Relaxed surfaces of SrPd2Al9 (I41/amd)

Miller indices refer to the conventional cell with roughly a = 10.8 Å, c = 7.4 Å. A slab's termination, or an adsorbate's site, needn't be the most stable one. Unless it was free, the lattice is the bulk crystal's, which may come from another functional.

A (001) slab (54 Al, 12 Pd and 6 Sr atoms), relaxed in r2SCAN with the first 26 atoms held:
72
Lattice="10.7828 0 0 0 10.7828 0 0 0 26.1629" pbc="T T F"
Al 0 2.696 11.288
Sr 5.391 8.087 11.288
Al 4.067 0.513 11.717
Al 6.716 0.513 11.717
Al 4.067 4.878 11.717
Al 6.716 4.878 11.717
Pd 2.696 2.696 12.185
Pd 8.087 2.696 12.185
Al 1.324 0.513 12.652
Al 9.459 0.513 12.652
Al 1.324 4.878 12.652
Al 9.459 4.878 12.652
Al 5.391 2.696 13.081
Sr 0 8.087 13.081
Al 3.209 6.763 13.511
Al 7.574 6.763 13.511
Al 3.209 9.411 13.511
Al 7.574 9.411 13.511
Pd 5.391 0 13.978
Pd 5.391 5.391 13.978
Al 3.209 1.371 14.446
Al 7.574 1.371 14.446
Al 3.209 4.02 14.446
Al 7.574 4.02 14.446
Sr 0 2.696 14.875
Al 5.391 8.087 14.875
Sr 0 2.696 7.772
Al 1.369 5.967 8.151
Al 9.414 5.967 8.151
Al 1.369 10.207 8.151
Al 9.414 10.207 8.151
Pd 2.632 8.087 8.853
Pd 8.15 8.087 8.853
Al 4.023 5.897 9.003
Al 6.76 5.897 9.003
Al 4.023 10.277 9.003
Al 6.76 10.277 9.003
Sr 5.391 2.696 9.512
Al 0 8.087 9.48
Al 2.186 1.372 9.888
Al 8.597 1.372 9.888
Al 2.186 4.019 9.888
Al 8.597 4.019 9.888
Pd 0 5.429 10.5
Pd 0 10.746 10.5
Al 2.207 6.73 10.895
Al 8.576 6.73 10.895
Al 2.207 9.445 10.895
Al 8.576 9.445 10.895
Al 1.335 5.841 15.287
Al 9.448 5.841 15.287
Al 1.335 10.333 15.287
Al 9.448 10.333 15.287
Pd 2.595 8.087 15.634
Pd 8.188 8.087 15.634
Al 4.049 5.986 16.307
Al 6.734 5.986 16.307
Al 4.049 10.189 16.307
Al 6.734 10.189 16.307
Al 0 8.087 16.355
Sr 5.391 2.696 16.68
Al 2.333 1.302 17.236
Al 8.45 1.302 17.236
Al 2.333 4.09 17.236
Al 8.45 4.09 17.236
Pd 0 0.337 17.365
Pd 0 5.054 17.365
Al 1.855 6.774 17.95
Al 8.928 6.774 17.95
Al 1.855 9.4 17.95
Al 8.928 9.4 17.95
Al 0 2.696 18.161

A (001) slab (54 Al, 12 Pd and 6 Sr atoms), relaxed in r2SCAN with the first 30 atoms held:
72
Lattice="10.7828 0 0 0 10.7828 0 0 0 25.7334" pbc="T T F"
Al 1.324 0.513 10.858
Al 9.459 0.513 10.858
Al 1.324 4.878 10.858
Al 9.459 4.878 10.858
Al 5.391 2.696 11.288
Sr 0 8.087 11.288
Al 3.209 6.763 11.717
Al 7.574 6.763 11.717
Al 3.209 9.411 11.717
Al 7.574 9.411 11.717
Pd 5.391 0 12.185
Pd 5.391 5.391 12.185
Al 3.209 1.371 12.652
Al 7.574 1.371 12.652
Al 3.209 4.02 12.652
Al 7.574 4.02 12.652
Sr 0 2.696 13.081
Al 5.391 8.087 13.081
Al 1.324 5.905 13.511
Al 9.459 5.905 13.511
Al 1.324 10.269 13.511
Al 9.459 10.269 13.511
Pd 2.696 8.087 13.978
Pd 8.087 8.087 13.978
Al 4.067 5.905 14.446
Al 6.716 5.905 14.446
Al 4.067 10.269 14.446
Al 6.716 10.269 14.446
Sr 5.391 2.696 14.875
Al 0 8.087 14.875
Sr 5.391 2.696 7.744
Al 0 8.087 8
Al 2.017 1.343 8.173
Al 8.766 1.343 8.173
Al 2.017 4.049 8.173
Al 8.766 4.049 8.173
Pd 0 5.666 8.773
Pd 0 10.508 8.773
Al 2.294 6.719 8.986
Al 8.489 6.719 8.986
Al 2.294 9.456 8.986
Al 8.489 9.456 8.986
Sr 5.391 8.087 9.506
Al 0 2.696 9.594
Al 4.058 0.552 9.878
Al 6.725 0.552 9.878
Al 4.058 4.84 9.878
Al 6.725 4.84 9.878
Pd 2.622 2.696 10.514
Pd 8.161 2.696 10.514
Al 2.207 1.337 15.257
Al 8.576 1.337 15.257
Al 2.207 4.054 15.257
Al 8.576 4.054 15.257
Pd 0 0.025 15.654
Pd 0 5.366 15.654
Al 2.161 6.76 16.285
Al 8.622 6.76 16.285
Al 2.161 9.414 16.285
Al 8.622 9.414 16.285
Al 0 2.696 16.572
Sr 5.391 8.087 16.666
Al 4.002 0.479 17.189
Al 6.781 0.479 17.189
Al 4.002 4.912 17.189
Al 6.781 4.912 17.189
Pd 2.674 2.696 17.285
Pd 8.108 2.696 17.285
Al 1.33 0.651 17.975
Al 9.453 0.651 17.975
Al 1.33 4.74 17.975
Al 9.453 4.74 17.975

A (101) slab (36 Al, 8 Pd and 4 Sr atoms), relaxed in r2SCAN with the first 17 atoms held:
48
Lattice="8.4265 0 0 1.5275 8.2869 0 0 0 26.7052" pbc="T T F"
Pd 3.45 2.872 11.433
Pd 4.213 7.015 11.433
Pd 8.427 7.015 11.433
Al 4.792 0.482 12.18
Al 7.617 1.11 12.253
Al 5.922 3.146 12.253
Al 1.968 0.97 12.582
Al 6.288 5.903 12.582
Al 3.769 4.923 13.032
Al 2.075 6.958 13.032
Sr 9.006 3.99 13.674
Al 3.663 2.381 14.05
Al 7.983 7.314 14.05
Pd 6.135 1.6 14.42
Al 0.182 0.819 14.791
Al 5.815 4.173 14.791
Sr 4.792 7.497 15.167
Sr 3.618 6.52 7.761
Al 1.161 1.518 7.991
Al 6.68 5.01 7.991
Pd 9.05 4.027 8.573
Al 3.074 3.332 8.811
Al 8.811 6.563 8.811
Sr 6.31 1.745 9.088
Al 3.111 0.807 9.83
Al 6.335 7.057 9.83
Al 4.897 4.735 10.249
Al 2.095 8.1 10.249
Al 0.955 2.542 10.592
Al 7.65 4.621 10.592
Al 2.079 5.239 10.669
Al 3.285 4.513 15.714
Al 1.584 6.556 15.714
Al 1.933 2.155 16.236
Al 7.447 5.654 16.236
Al 7.518 2.751 16.518
Al 6.458 0.122 16.677
Al 4.74 2.185 16.677
Pd 1.071 4.399 17.041
Pd 0.595 0.161 17.371
Pd 5.243 4.7 17.371
Al 3.277 6.235 17.946
Al 2.943 0.761 18.41
Al 3.159 3.521 18.429
Al 9.012 6.612 18.429
Al 6.258 6.9 18.41
Al 0.678 2.354 18.799
Al 7.415 4.383 18.799

A (100) slab (36 Al, 8 Pd and 4 Sr atoms), relaxed in r2SCAN:
48
Lattice="7.1753 0 0 0 10.7828 0 0 0 26.1828" pbc="T T F"
Sr 6.336 2.687 7.665
Al 2.761 2.71 7.802
Pd 3.71 5.047 7.908
Al 5.89 5.904 8.841
Al 1.432 0.531 8.884
Al 1.366 4.925 8.861
Al 5.971 10.29 8.889
Al 4.07 1.251 9.74
Al 3.195 6.76 9.692
Al 3.1 9.44 9.833
Al 4.176 3.932 10.002
Pd 5.34 8.137 10.312
Pd 1.887 2.712 10.508
Al 0.466 6.813 10.781
Al 6.792 1.372 10.88
Al 6.824 4.068 10.864
Al 0.439 9.456 10.921
Al 2.296 4.961 11.735
Al 4.981 5.954 11.682
Al 4.95 10.29 11.718
Al 2.281 0.505 11.795
Pd 0.037 5.449 13.035
Sr 2.633 8.093 13.037
Pd 7.139 0.058 13.148
Al 0.927 2.715 13.089
Sr 4.542 2.702 13.146
Al 6.248 8.106 13.094
Al 4.895 5.896 14.388
Al 4.879 10.353 14.448
Al 2.194 0.563 14.5
Al 2.225 4.899 14.465
Al 6.736 4.065 15.262
Al 0.383 6.763 15.303
Al 0.351 9.46 15.319
Al 6.709 1.422 15.401
Pd 5.288 8.104 15.675
Pd 1.835 2.746 15.871
Al 2.999 9.323 16.181
Al 4.075 4.048 16.349
Al 3.105 6.642 16.443
Al 3.98 1.369 16.491
Al 1.286 0.512 17.342
Al 1.204 4.899 17.294
Al 5.743 5.923 17.298
Al 5.809 10.316 17.322
Pd 3.465 10.438 18.275
Al 4.414 8.102 18.381
Sr 0.839 8.079 18.518

A (112) slab (72 Al, 16 Pd and 8 Sr atoms), relaxed in r2SCAN:
96
Lattice="8.4265 0 0 0 15.2492 0 0 0 29.719" pbc="T T F"
Al 3.958 2.967 7.756
Al 6.183 1.42 7.991
Pd 6.209 3.906 8.619
Al 7.935 14.87 8.73
Al 3.735 0.468 8.777
Al 0.299 4.298 8.993
Al 6.904 6.37 8.967
Al 2.099 2.404 9.756
Sr 3.56 5.707 9.823
Al 6.338 12.919 9.89
Sr 7.758 9.52 9.956
Al 0.655 12.701 10.042
Al 7.754 1.994 10.207
Al 3.625 13.417 10.222
Pd 1.658 15.06 10.2
Al 4.893 2.578 10.313
Pd 5.851 0.203 10.415
Al 2.422 10.769 10.816
Al 0.41 6.284 10.914
Al 4.573 9.009 10.95
Al 6.667 4.477 11.005
Pd 4.84 11.537 11.498
Al 7.886 14.62 11.604
Al 3.622 0.608 11.653
Pd 0.707 3.737 11.69
Al 6.307 7.092 11.704
Al 2.106 8.161 11.665
Al 7.358 11.956 12.237
Al 3.154 3.26 12.286
Al 1.113 1.276 12.351
Al 5.319 13.95 12.407
Al 4.898 5.131 13.045
Al 0.684 10.116 12.994
Al 2.077 5.715 13.197
Al 6.265 9.502 13.198
Sr 6.343 1.939 13.344
Pd 4.175 7.634 13.285
Pd 8.414 7.591 13.258
Al 3.463 10.143 13.319
Sr 2.105 13.295 13.278
Al 7.71 5.113 13.419
Al 5.164 11.983 14.197
Al 7.364 13.895 14.233
Al 3.138 1.298 14.263
Al 1.005 3.233 14.264
Al 6.274 7.021 14.695
Al 2.052 8.192 14.684
Pd 7.614 11.398 14.846
Pd 3.498 3.774 14.873
Al 0.634 0.568 15.035
Al 4.838 14.646 15.024
Al 5.948 4.358 15.522
Al 3.749 6.27 15.486
Al 7.975 8.923 15.456
Al 1.68 10.858 15.455
Al 3.402 12.737 16.3
Pd 6.937 0.01 16.434
Al 7.649 2.518 16.4
Sr 0.581 5.671 16.441
Sr 4.769 9.564 16.375
Al 4.847 1.878 16.521
Al 0.609 13.339 16.522
Pd 2.698 15.215 16.461
Al 2.002 2.492 16.725
Al 6.215 12.756 16.674
Al 5.793 6.325 17.312
Al 1.573 8.9 17.368
Al 7.958 10.884 17.433
Al 3.754 4.332 17.482
Pd 1.979 11.362 18.029
Al 4.805 14.716 18.015
Al 0.58 0.537 18.054
Al 3.226 6.995 18.115
Al 7.49 8.233 18.066
Pd 6.272 3.913 18.221
Al 4.445 12.101 18.714
Al 6.54 1.384 18.769
Al 2.276 13.909 18.805
Al 0.263 3.144 18.903
Pd 5.262 7.828 19.304
Al 6.219 10.202 19.406
Al 7.487 5.792 19.497
Pd 1.028 7.435 19.519
Al 3.358 9.619 19.512
Al 2.031 5.076 19.677
Sr 3.354 1.895 19.763
Al 4.774 5.295 19.829
Sr 7.553 13.332 19.896
Al 0.587 10.028 19.963
Al 2.387 11.922 20.726
Al 4.208 13.995 20.752
Al 7.378 8.093 20.942
Al 3.177 7.245 20.989
Pd 4.903 11.531 21.1
Al 4.929 9.045 21.728
Al 7.154 10.592 21.963
